Relaxed structures from a DFT study of an O vacancy near the interface of Al2O3 on cation-terminated In0.5Ga0.5As(001)

They can include metastable forms and reference structures, such as a clean host or a free molecule. Learned potentials proposed many of the starting structures, and made any amorphous part.

A periodic cell (Al116As96Ga56H4In56O195, charge -2), relaxed in HSE06:
523
Lattice="11.849 11.7451 0 -11.849 11.7451 0 0.4268 0.5867 31.418" pbc="T T T"
In 0.413 11.915 0.004
Ga -2.764 3.135 0.101
In -5.353 5.634 0.053
O -3.989 10.595 0.112
O 7.894 10.632 0.126
In -11.342 11.863 0.096
Ga 2.661 14.991 0.2
Ga -5.506 17.512 0.162
Ga 2.676 3.475 0.328
In -0.435 6.641 0.29
In -0.493 18.375 0.326
In -5.695 11.855 0.434
In 6.135 11.799 0.451
Ga -2.888 9.29 0.843
Ga -8.929 9.181 0.86
Ga 2.9 9.229 0.885
Ga 8.913 9.267 0.888
As 4.364 16.504 1.532
As 4.255 4.997 1.587
As -1.608 4.741 1.669
As 7.63 13.564 1.67
As -4.354 13.693 1.653
As -1.761 16.578 1.681
As 1.685 1.723 1.832
As -4.338 7.491 1.762
As 7.351 7.606 1.78
As 1.62 13.443 1.83
As 1.529 19.245 1.833
As 1.473 7.57 1.877
As 10.528 10.795 1.879
As -1.36 10.853 1.864
As -7.431 10.677 1.986
As 4.407 10.705 2.045
In -0.054 15.048 3.012
In -6.071 15.118 3.025
In 0.036 3.253 3.13
Ga -2.929 12.23 3.15
In 5.914 15.046 3.078
Ga 9.014 12.136 3.244
Ga 3.084 17.864 3.2
Ga -3.061 17.983 3.235
Ga -2.975 6.113 3.261
Ga 2.971 6.157 3.284
In -5.872 9.018 3.274
In 0.01 9.224 3.321
In 0.064 20.895 3.319
In 5.983 9.086 3.373
Ga -8.852 12.136 3.402
Ga 2.962 12.171 3.401
As -4.25 10.607 4.614
As 1.62 16.415 4.602
As -1.555 1.886 4.728
As -4.344 4.661 4.706
As 1.591 4.685 4.714
As -7.527 7.645 4.736
As -1.585 7.644 4.693
As 7.611 10.645 4.711
As -7.452 13.635 4.738
As 4.431 13.614 4.734
As -1.597 13.666 4.67
As -4.404 16.451 4.655
As -1.603 19.417 4.703
As 4.279 7.69 4.771
As -10.182 10.584 4.797
As 1.646 10.614 4.81
In 5.931 6.198 6.15
Ga -2.939 9.145 6.134
In -5.854 12.069 6.098
In -0.018 12.144 6.119
Ga 2.985 15.032 6.149
Ga -2.988 15.059 6.14
In 0.053 17.93 6.082
In 0.026 0.353 6.156
Ga -2.944 3.271 6.208
Ga 2.979 3.268 6.201
In -5.892 6.184 6.16
In 0.028 6.197 6.157
Ga -8.837 9.126 6.239
Ga 8.937 9.157 6.18
In 6 12.089 6.169
Ga 2.987 9.151 6.262
As -4.297 7.672 7.626
As 7.544 7.674 7.625
As -7.443 10.623 7.638
As -1.567 10.62 7.605
As 10.3 10.621 7.649
As -4.289 13.529 7.627
As 1.626 13.55 7.623
As -1.559 16.493 7.6
As 4.356 16.479 7.64
As 1.619 19.379 7.64
As 1.626 1.789 7.663
As -1.564 4.744 7.656
As 4.353 4.74 7.655
As 1.608 7.655 7.674
As 4.393 10.632 7.663
As 7.568 13.537 7.688
In 0.029 3.26 9.113
Ga -2.923 6.215 9.099
Ga 2.998 6.191 9.113
In -5.883 9.135 9.106
In 0.005 9.15 9.088
In 5.966 9.133 9.111
Ga -8.834 12.066 9.101
Ga -2.92 12.066 9.091
Ga 2.998 12.088 9.096
Ga 8.943 12.062 9.131
In -5.883 15.006 9.083
In 0.024 15.017 9.078
In 5.96 15.024 9.109
Ga 3.002 17.934 9.101
Ga -2.91 17.957 9.069
In 0.031 20.87 9.088
As -4.266 16.482 10.549
As -4.276 4.747 10.577
As 1.622 4.742 10.579
As 4.386 7.634 10.581
As -1.546 7.655 10.587
As -10.22 10.59 10.557
As -4.268 10.582 10.576
As 1.618 10.604 10.554
As 7.578 10.577 10.589
As -7.468 13.542 10.571
As -1.537 13.523 10.572
As 4.371 13.548 10.575
As 10.314 13.523 10.605
As 1.621 16.486 10.564
As -1.541 19.389 10.578
As 4.388 19.377 10.575
Ga -2.895 3.282 12.029
Ga 3.001 3.273 12.005
Ga -2.923 9.094 12.044
Ga 2.97 9.095 11.976
Ga 8.933 9.085 12.04
In -5.833 12.096 12.015
In 6.011 12.098 12.017
Ga -2.892 15.023 12.01
Ga 2.994 15.025 12.005
Ga 2.977 20.833 11.981
In -5.841 6.205 12.078
In 0.055 6.202 12.078
In 6.016 6.192 12.06
In 11.909 12.044 12.07
In 0.048 12.056 12.063
In 0.058 17.942 12.073
As -7.472 10.555 13.364
As 4.373 10.556 13.362
As 1.633 1.849 13.493
As 4.394 4.704 13.487
As -1.558 10.541 13.506
As 10.294 10.533 13.507
As -4.247 13.591 13.49
As 1.628 13.597 13.49
As 7.599 13.589 13.497
As -1.51 16.436 13.542
As 4.389 16.45 13.492
As -1.511 4.697 13.552
As -4.223 7.626 13.592
As 1.64 7.683 13.557
As -4.221 19.362 13.582
As 1.641 19.423 13.556
Ga -8.794 12.053 14.768
Ga 3.053 12.056 14.765
Ga 3.034 6.159 14.943
In -5.884 9.185 14.89
In 5.966 9.178 14.879
Ga -2.883 12.084 14.904
Ga 8.969 12.079 14.904
Ga 3.033 17.905 14.946
In -5.897 14.984 14.99
In 5.951 14.986 14.994
In 0.068 3.266 15.087
Ga -2.847 6.106 15.081
In -0.061 9.04 15.053
In 0.068 15.013 15.086
Ga -2.847 17.845 15.073
In -0.057 20.782 15.054
As -10.265 10.732 16.227
As 1.584 10.733 16.224
As -4.409 10.791 16.319
As 7.444 10.781 16.315
As 4.518 13.248 16.327
As -7.336 13.253 16.33
As 4.494 7.604 16.376
As 4.492 19.349 16.378
As 1.754 4.731 16.498
As -1.482 13.387 16.487
As 10.367 13.383 16.489
As -4.227 16.316 16.526
As 7.623 16.316 16.531
As 1.757 16.473 16.496
As -1.46 7.474 16.681
As -1.46 19.214 16.676
Ga 2.89 9.081 17.411
Ga 2.889 20.825 17.414
Ga -3.097 9.13 17.497
Ga 8.758 9.127 17.5
Ga -8.774 14.676 17.633
Ga 3.086 14.675 17.629
In -5.452 6.474 17.797
In 6.4 6.474 17.795
In 0.408 0.529 18.016
In 0.408 12.278 18.008
Ga -2.983 14.601 18.004
Ga 8.868 14.599 18.008
O 1.542 8.014 18.171
O 1.537 19.758 18.17
In 0.495 6.21 18.318
In -5.754 12.161 18.281
In 6.109 12.154 18.277
In 0.491 17.954 18.306
O -4.474 8.181 18.388
O 7.386 8.174 18.395
O 1.635 2.136 18.591
O 1.644 13.881 18.58
O -3.976 13.246 18.913
O 7.88 13.243 18.923
O -7.5 15.083 18.948
O 4.36 15.085 18.944
H -2.224 3.753 19.029
H -2.228 15.505 19.021
O -9.008 10.025 19.101
O 2.849 10.027 19.098
O -3.07 10.156 19.127
O 8.783 10.159 19.129
O 3.41 6.022 19.527
O 3.417 17.771 19.52
Al 1.399 8.992 19.61
O -7.487 12.447 19.589
O 4.379 12.447 19.585
Al 1.392 20.734 19.609
O -6.095 10.257 19.689
O 5.766 10.255 19.687
O 0.761 4.626 19.767
Al 4.612 4.836 19.797
Al -4.604 9.304 19.766
Al 7.254 9.3 19.77
O 0.77 16.377 19.756
Al 4.617 16.583 19.797
O -5.753 17.581 19.783
O 6.101 17.58 19.786
O -0.298 9.337 19.861
O -0.165 11.763 19.922
O 11.684 11.769 19.935
O -0.3 21.089 19.868
Al 1.194 2.963 20.083
Al -1.615 10.632 20.126
Al 10.231 10.635 20.137
Al 4.086 10.79 20.145
Al 1.199 14.71 20.068
Al -7.776 10.792 20.152
O -0.02 6.952 20.467
O -0.022 18.702 20.465
Al -7.435 13.991 20.572
Al 4.429 13.993 20.568
Al -3.786 13.206 20.732
Al 8.071 13.211 20.744
O -0.335 2.496 20.828
O -0.338 14.241 20.79
O -5.532 13.934 20.872
O 6.332 13.943 20.886
Al 3.15 6.807 21.012
O 2.324 8.316 20.957
Al 3.149 18.559 21.004
O 2.312 20.063 20.961
O 2.646 2.933 21.098
O -2.226 12.219 21.096
O 9.628 12.224 21.117
O 2.65 14.677 21.086
O -4.608 8.199 21.188
O 7.241 8.198 21.195
Al 0.512 17.258 21.24
Al 0.508 5.511 21.252
Al -0.791 8.333 21.343
Al -0.794 20.081 21.348
Al -5.603 6.702 21.361
Al 6.248 6.7 21.358
O -2.216 9.529 21.411
O -7.041 15.757 21.375
O 4.81 15.756 21.373
O -2.219 21.272 21.415
O -3.23 14.825 21.476
O 8.626 14.828 21.497
Al -0.378 12.585 21.618
Al 11.473 12.58 21.632
O -8.618 10.616 21.807
O 3.249 10.608 21.8
O -4.454 11.9 21.88
O 7.406 11.911 21.902
Al -1.502 15.018 21.919
Al -5.094 15.409 21.889
Al 6.766 15.414 21.903
Al -1.5 3.276 21.954
O 2.17 5.654 21.996
O 4.608 6.92 21.995
O 2.172 17.403 21.987
O 4.603 18.67 21.988
O 4.375 12.924 22.142
O -0.835 4.9 22.235
O -7.494 12.925 22.153
O -0.83 16.639 22.22
O 1.31 12.655 22.349
O -4.858 17.159 22.33
O 6.989 17.163 22.339
O -10.552 12.663 22.387
Al 3.116 15.824 22.435
Al 3.118 4.077 22.45
O -1.9 7.375 22.469
Al -3.308 8.527 22.486
O 0.4 9.019 22.52
Al 2.215 9.236 22.484
O -1.901 19.119 22.467
Al -3.308 20.274 22.496
O 0.386 20.772 22.538
Al 2.201 20.989 22.484
Al -5.812 12.801 22.578
Al 6.051 12.814 22.595
Al -2.809 11.442 22.767
Al 9.037 11.463 22.801
Al -8.927 12.11 22.817
Al 2.936 12.109 22.785
O -0.921 11.397 22.985
O 10.921 11.41 23.012
O -0.781 14.027 23.204
O -0.788 2.305 23.258
O -5.267 14.398 23.319
O 6.586 14.412 23.343
Al -1.511 6.018 23.499
Al -1.503 17.757 23.483
O 1.654 3.736 23.614
O 2.935 8.079 23.642
O 1.65 15.479 23.593
O 2.926 19.834 23.638
O 4.212 4.75 23.698
O -3.267 9.93 23.651
O 8.591 9.933 23.667
O 4.202 16.495 23.686
Al 1.087 2.048 23.796
Al 3.858 6.547 23.816
O -4.206 7.651 23.814
Al 0.011 10.191 23.806
Al 1.1 13.786 23.755
Al 3.837 18.292 23.811
O -4.196 19.39 23.824
Al 0.001 21.944 23.829
O -2.937 12.86 23.894
O 8.904 12.878 23.944
Al -4.488 5.946 24.023
Al -4.474 17.679 24.013
O 1.837 10.294 24.073
O 1.831 22.054 24.078
O -2.835 5.135 24.225
O -2.825 16.869 24.198
O -5.614 12.16 24.335
O 6.249 12.167 24.348
O 2.866 13.027 24.316
O -0.041 6.333 24.45
O -8.999 13.034 24.352
Al -4.441 13.467 24.535
O -0.05 18.079 24.451
Al 7.397 13.49 24.584
Al 1.24 5.085 24.747
Al 1.224 16.822 24.736
O 5.307 6.774 24.784
O 5.297 18.534 24.754
Al -1.479 13.377 24.869
Al 10.357 13.41 24.92
Al -3.649 8.903 25.081
Al 2.442 8.945 25.112
Al 8.224 8.901 25.1
Al 2.439 20.701 25.107
O 0.288 1.429 25.235
O -0.798 9.493 25.194
O 0.302 13.131 25.169
Al 5.084 16.429 25.24
O -4.989 16.509 25.216
O 6.852 16.523 25.233
O 2.666 17.662 25.248
O -0.784 21.278 25.25
O 2.688 5.912 25.267
Al -6.757 16.454 25.268
O -5.471 9.517 25.382
O 6.402 9.491 25.409
O -2.342 7.515 25.545
O -2.33 19.276 25.551
Al -3.265 4.122 25.724
Al -0.404 7.734 25.715
Al -3.241 15.835 25.677
Al -0.404 19.485 25.729
O -1.561 3.346 25.8
Al -5.727 11.209 25.835
Al 6.148 11.189 25.831
Al 3.777 13.198 25.84
O -1.537 15.05 25.752
Al -6.428 8.139 25.911
Al -8.108 13.236 25.885
O 4.69 14.774 25.927
Al 5.439 8.115 25.952
O -3.944 14.215 25.973
O 7.888 14.241 26.038
O -7.193 14.808 25.971
O 1.284 8.281 26.222
O 3.767 8.716 26.231
O -2.042 12.177 26.219
O 1.284 20.033 26.219
O 3.756 20.485 26.229
O 1.084 4.284 26.322
O 9.793 12.227 26.282
O 1.075 16.013 26.303
O -7.217 11.831 26.515
O 4.644 11.784 26.478
Al -1.524 10.45 26.649
O -3.226 9.662 26.662
O 8.636 9.672 26.688
Al 10.325 10.488 26.712
Al 0.781 1.036 26.847
Al 0.828 12.71 26.763
O 4.566 17.098 26.902
Al 2.674 5.087 27.038
O 4.587 5.37 26.955
O 0.327 11.086 26.956
Al 2.651 16.821 27.025
Al -0.382 3.657 27.11
O -0.676 6.537 27.065
Al -2.441 6.638 27.069
O -5.255 7.453 27.092
O -9.415 13.234 27.117
O 2.468 13.185 27.059
Al -0.374 15.327 27.09
O -0.67 18.307 27.089
Al -2.432 18.385 27.071
O 0.287 22.909 27.076
O 6.603 7.454 27.156
O -4.844 12.016 27.181
O 7.011 12.011 27.189
O -3.076 16.775 27.186
O -3.105 5.035 27.259
Al -3.313 12.969 27.319
Al 8.503 13.021 27.378
Al 2.676 8.055 27.62
Al 2.618 19.809 27.612
Al 4.904 15.385 27.706
O -0.205 13.709 27.796
Al -6.941 15.417 27.75
O -0.263 2.054 27.873
O 1.962 6.431 27.993
Al -4.196 8.831 28.024
Al 7.656 8.838 28.047
O 1.935 18.161 27.992
O -0.984 9.38 28.128
Al 5.616 18.064 28.14
O 3.151 3.801 28.22
Al 5.655 6.325 28.24
O 3.162 15.51 28.161
O -0.994 21.193 28.229
Al -6.385 12.118 28.338
Al 5.478 12.055 28.334
O -5.773 9.681 28.431
O 4.981 13.798 28.408
O -3.053 14.364 28.371
O 4.183 19.284 28.416
Al 0.3 6.198 28.468
O -2.965 7.457 28.471
O 4.219 7.546 28.454
O 6.075 9.694 28.469
Al 0.457 10.285 28.491
O -6.901 13.839 28.465
O 8.754 14.416 28.521
O -5.511 16.352 28.489
O 6.279 16.354 28.474
Al 0.278 17.886 28.499
O -2.96 19.204 28.475
Al -3.753 15.9 28.633
Al 0.402 22.145 28.631
O -0.059 4.486 28.698
O 2.044 9.467 28.676
Al 3.166 13.637 28.692
Al 8.014 15.968 28.733
O -0.059 16.154 28.68
O 1.995 21.259 28.69
O -2.517 12.021 28.797
O 9.291 12.072 28.834
Al -8.733 13.703 28.757
O 3.782 11.842 29.072
O -8.094 11.895 29.12
Al -1.064 12.949 29.196
Al 10.65 13.115 29.255
Al -1.833 8.483 29.44
Al -6.638 8.551 29.431
Al 5.215 8.568 29.499
O -3.369 9.529 29.47
O 8.471 9.525 29.499
Al -1.841 20.214 29.475
O 0.076 11.58 29.613
O -0.366 7.205 29.683
O -0.395 18.91 29.709
O -0.038 23.5 29.738
O -5.657 7.099 29.761
Al -8.786 10.476 29.754
Al 3.036 10.486 29.776
Al -3.727 11.186 29.767
Al 8.118 11.179 29.792
O -5.288 12.04 29.803
O 6.557 12.032 29.823
O 1.747 2.131 29.913
O 6.158 7.113 29.91
O 1.915 13.836 29.903
Al 0.669 3.535 30.048
Al 0.694 15.15 30.003
O -3.535 4.75 30.449
O -0.607 14.025 30.526
O -0.945 2.676 30.566
O -7.65 9.374 30.584
O 4.178 9.397 30.623
H 4.256 15.019 30.74
H -7.726 15.124 30.765
O 1.513 16.326 31.018
O 1.468 4.681 31.087
O -1.427 8.798 31.174
O -9.677 10.798 31.231
O -1.437 20.556 31.203
O 2.179 10.855 31.258
In -3.121 16.229 31.254
